Relaxed surfaces of LiMg2GaS4 (I-42m)

Miller indices refer to the conventional cell with roughly a = 5.6 Å, c = 10.9 Å. A slab's termination, or an adsorbate's site, needn't be the most stable one. Unless it was free, the lattice is the bulk crystal's, which may come from another functional.

A (110) slab (3 Ga, 3 Li, 6 Mg and 12 S atoms), relaxed in r2SCAN+rVV10 with the first 8 atoms held:
24
Lattice="6.6769 0 0 -1.9447 6.3874 0 0 0 24.3542" pbc="T T F"
S 5.646 0.763 11.135
Mg 3.338 0 11.232
Mg -0.972 3.194 11.232
S 1.336 3.957 11.33
Li 0 0 13.22
S 2.272 0.912 13.22
Ga 2.366 3.194 13.22
S 4.522 3.949 13.22
S 1.428 3.889 6.971
S 5.697 0.726 7.315
Mg -0.659 3.098 7.553
Mg 1.576 6.116 7.553
Li 2.334 3.218 9.103
S 2.153 0.774 9.243
S 4.619 4.102 9.243
Ga -1.943 6.386 9.232
S 1.308 3.978 15.082
Mg 3.319 0.021 15.261
S 5.63 0.775 15.289
Mg 5.679 3.206 15.261
Ga -1.628 6.152 16.75
Li 2.457 3.126 17.006
S 2.189 0.732 17.288
S 4.67 4.08 17.288

A (102) slab (6 Ga, 6 Li, 12 Mg and 24 S atoms), relaxed in r2SCAN+rVV10:
48
Lattice="5.621 0 0 0 15.5407 0 0 0 24.2026" pbc="T T F"
S 4.268 7.687 6.994
S 4.111 11.65 7.037
S 4.416 3.727 7.21
S 4.106 15.313 7.245
Li 3.057 5.723 7.362
Mg 3.03 9.55 7.539
Mg 3.052 1.899 7.709
Ga 3.106 13.409 7.766
Mg 5.498 7.545 8.997
Ga 5.563 3.765 9.128
Li 5.534 11.424 9.054
S 1.323 5.567 9.155
S 1.389 13.395 9.177
Mg 5.606 15.394 9.196
S 1.284 1.867 9.283
S 1.358 9.519 9.28
S 4.253 3.638 11.022
S 4.043 11.3 11.045
Mg 2.754 5.564 11.126
S 4.101 7.604 11.067
Ga 2.725 9.408 11.102
Li 2.768 1.697 11.238
S 4.234 15.245 11.214
Mg 2.724 13.336 11.261
Mg 5.534 11.284 12.942
Li 5.579 7.382 12.964
S 1.424 9.375 12.988
S 1.291 1.475 13.135
Mg 5.565 3.515 13.076
Ga 5.536 15.212 13.101
S 1.442 5.441 13.181
S 1.232 13.32 13.158
S 4.095 7.212 14.919
S 4.168 15.101 14.923
S 4.133 3.512 15.047
Mg 2.796 9.226 15.007
S 4.2 11.225 15.025
Ga 2.752 5.315 15.075
Li 2.723 13.196 15.149
Mg 2.687 1.535 15.206
Ga 0.296 11.211 16.437
Mg 0.241 7.18 16.494
Mg 0.22 15.07 16.664
Li 0.246 3.356 16.84
S 1.606 5.352 16.992
S 1.296 9.307 16.957
S 1.458 1.393 17.209
S 1.3 12.97 17.166

A (101) slab (6 Ga, 6 Li, 12 Mg and 24 S atoms), relaxed in r2SCAN+rVV10 with the first 22 atoms held:
48
Lattice="6.6769 0 0 -1.9447 10.1976 0 0 0 29.2575" pbc="T T F"
S 1.031 4.093 11.428
S 3.397 9.192 11.428
Li 4.311 1.098 12.139
Li 0 6.197 12.139
S 2.039 0.527 12.85
S 4.405 5.626 12.85
Mg 0.972 2.647 13.384
Mg 3.338 7.746 13.384
S 5.341 2.245 14.04
S 1.031 7.344 14.04
Ga 4.311 4.196 14.629
Ga 0 9.295 14.629
S 2.155 3.723 15.217
S 4.521 8.822 15.217
Mg 5.283 0.647 15.874
Mg 0.972 5.746 15.874
S 2.975 0.093 16.408
S 5.341 5.191 16.408
Li 1.945 2.196 17.118
Li 4.311 7.295 17.118
S 6.35 1.625 17.829
S 2.039 6.724 17.829
Li 6.435 0.234 7.457
S 0.076 4.267 7.709
S 2.402 9.541 7.737
Mg -0.829 6.179 8.704
Mg 3.431 1.246 8.789
S 3.467 6.243 8.975
S 1.074 1.109 9.131
Ga 0.042 3.143 9.588
Ga 2.478 8.18 9.566
S 0.29 7.709 10.184
S 4.562 2.657 10.308
Mg 3.308 4.699 10.847
Mg -0.965 9.66 10.939
Mg 0.941 8.818 18.337
Mg 5.302 3.732 18.391
S 2.949 3.419 19.031
S -1.38 8.465 18.993
Ga 6.258 0.267 19.687
Ga 1.855 5.359 19.674
S 2.081 10.026 20.142
S -0.245 4.78 20.269
Mg 4.944 6.611 20.446
Mg 2.484 1.654 20.566
S 2.874 6.213 21.509
S 0.495 0.961 21.566
Li 2.249 8.399 21.761

A (101) slab (6 Ga, 6 Li, 12 Mg and 24 S atoms), relaxed in r2SCAN+rVV10:
48
Lattice="5.621 0 0 0 12.1131 0 0 0 29.2575" pbc="T T F"
S 4.563 4.16 7.648
Li 5.62 12.055 7.574
S 1.555 10.368 7.752
Mg 0.266 8.598 8.708
Mg 3.108 2.814 8.831
S 1.376 6.53 8.951
S 4.036 0.571 9.131
Ga 5.603 4.815 9.478
Ga 2.717 10.863 9.621
S 4.079 9.104 10.204
S 1.294 3.06 10.328
Mg 2.794 7.086 10.818
Mg 5.604 1.118 10.965
S 4.271 5.247 11.339
S 1.407 11.321 11.438
Li 2.763 3.514 12.229
Li 5.544 9.501 12.155
S 1.435 7.678 12.779
S 4.227 1.659 12.895
Mg 5.577 5.805 13.308
Mg 2.756 11.894 13.392
S 4.081 9.957 14.034
S 1.277 3.918 14.115
Ga 2.748 8.179 14.573
Ga 5.558 2.165 14.684
S 4.088 6.426 15.142
S 1.27 0.388 15.223
Mg 2.767 4.539 15.949
Mg 5.566 10.563 15.865
S 1.416 8.685 16.362
S 4.245 2.666 16.479
Li 5.573 6.83 17.029
Li 2.734 0.843 17.103
S 4.218 11.136 17.82
S 1.46 5.098 17.918
Mg 2.794 9.226 18.293
Mg 5.605 3.258 18.44
S 4.104 7.284 18.929
S 1.268 1.24 19.054
Ga 5.527 11.594 19.637
Ga 2.793 5.529 19.779
S 1.226 9.774 20.126
S 4.187 3.815 20.307
Mg 0.297 7.53 20.427
Mg 3.076 1.746 20.549
S 4.365 12.089 21.505
S 1.752 6.184 21.609
Li 2.809 10.403 21.684

A (001) slab (3 Ga, 3 Li, 6 Mg and 12 S atoms), relaxed in r2SCAN+rVV10:
24
Lattice="5.621 0 0 0 5.621 0 0 0 30.4148" pbc="T T F"
S 1.631 1.322 8.575
S 3.99 4.299 8.575
Mg 0 2.811 9.179
Ga 2.811 2.811 9.72
Li 0 0 9.795
S 4.238 1.549 11.119
S 1.383 4.072 11.119
Mg 2.811 0 12.386
Mg 0 2.811 12.656
S 1.378 1.299 13.927
S 4.243 4.322 13.927
Ga 0 0 15.207
Li 2.811 2.811 15.207
S 4.243 1.299 16.488
S 1.378 4.322 16.488
Mg 0 2.811 17.758
Mg 2.811 0 18.028
S 1.383 1.549 19.296
S 4.238 4.072 19.296
Li 0 0 20.62
Ga 2.811 2.811 20.694
Mg 0 2.811 21.236
S 3.99 1.322 21.84
S 1.631 4.299 21.84

A (110) slab (5 Ga, 5 Li, 10 Mg and 20 S atoms), relaxed in r2SCAN+rVV10 with the first 16 atoms held:
40
Lattice="6.6769 0 0 -1.9447 6.3874 0 0 0 32.3036" pbc="T T F"
Li 0 0 13.22
S 2.272 0.912 13.22
Ga 2.366 3.194 13.22
S 4.522 3.949 13.22
S 1.336 3.957 15.109
Mg 3.338 0 15.207
Mg -0.972 3.194 15.207
S 5.646 0.763 15.304
Ga 0 0 17.194
S 2.156 0.755 17.194
Li 2.366 3.194 17.194
S 4.638 4.105 17.194
S 5.646 0.763 19.084
Mg 3.338 0 19.182
Mg -0.972 3.194 19.182
S 1.336 3.957 19.279
S 1.449 3.873 6.976
S 5.726 0.705 7.302
Mg -0.638 3.076 7.551
Mg 1.603 6.101 7.551
Li 2.367 3.193 9.09
S 2.178 0.756 9.243
S 4.644 4.083 9.243
Ga -1.916 6.366 9.219
S 5.669 0.747 11.118
Mg -0.962 3.184 11.248
Mg 1.406 6.38 11.248
S 1.356 3.942 11.309
Li -1.934 6.379 21.125
S 2.287 0.911 21.19
Ga 2.367 3.193 21.163
S 4.527 3.934 21.19
S 1.312 3.975 23.03
Mg 3.336 0.015 23.225
S 5.649 0.761 23.227
Mg 5.69 3.192 23.225
Ga -1.617 6.145 24.698
Li 2.463 3.122 24.954
S 2.196 0.727 25.246
S 4.676 4.074 25.246

A (102) slab (9 Ga, 9 Li, 18 Mg and 36 S atoms), relaxed in r2SCAN+rVV10 with the first 24 atoms held:
72
Lattice="5.621 0 0 0 15.5407 0 0 0 30.024" pbc="T T F"
S 1.474 9.36 12.981
S 1.336 1.49 13.077
Mg 0 3.523 13.072
Li 0 7.408 13.072
Mg 0 11.293 13.072
S 1.336 13.326 13.066
Ga 0 15.179 13.072
S 1.474 5.456 13.162
S 4.285 15.097 14.922
Mg 2.811 1.49 15.012
S 4.147 3.523 15.007
Ga 2.811 5.375 15.012
S 4.147 7.227 15.017
Mg 2.811 9.26 15.012
Li 2.811 13.146 15.012
S 4.285 11.194 15.102
S 1.474 5.294 16.862
S 1.336 9.26 16.947
S 1.474 1.39 17.043
Li 0 3.342 16.952
Mg 0 7.227 16.952
Ga 0 11.112 16.952
S 1.336 12.965 16.958
Mg 0 14.998 16.952
S 4.369 7.688 7.021
S 4.221 11.635 7.057
S 4.486 3.735 7.197
S 4.19 15.317 7.215
Li 3.133 5.738 7.365
Mg 3.117 9.543 7.552
Mg 3.12 1.9 7.673
Ga 3.202 13.406 7.731
Mg 5.579 7.556 9.04
Ga 0.01 3.77 9.116
Li 5.618 11.414 9.093
S 1.476 13.396 9.128
S 1.396 5.568 9.151
Mg 0.064 15.393 9.171
S 1.356 1.87 9.254
S 1.457 9.521 9.298
S 4.317 3.639 11.012
Mg 2.821 5.574 11.121
S 4.184 7.597 11.112
Ga 2.813 9.411 11.132
S 4.159 11.283 11.11
Li 2.843 1.697 11.188
Mg 2.828 13.306 11.186
S 4.309 15.244 11.194
Li 2.843 9.053 18.836
S 4.309 11.047 18.83
Mg 2.828 12.985 18.838
Ga 2.813 1.34 18.892
S 4.184 3.153 18.912
Mg 2.821 5.177 18.903
S 4.159 15.008 18.914
S 4.317 7.112 19.012
S 1.457 1.229 20.726
S 1.356 8.88 20.77
S 1.396 5.183 20.873
Ga 0.01 6.98 20.908
Mg 0.064 10.898 20.853
S 1.476 12.895 20.896
Li 5.618 14.877 20.931
Mg 5.579 3.194 20.984
Ga 3.202 12.885 22.293
Mg 3.12 8.851 22.351
Mg 3.117 1.207 22.472
Li 3.133 5.013 22.659
S 4.486 7.015 22.827
S 4.19 10.974 22.809
S 4.369 3.062 23.003
S 4.221 14.656 22.967
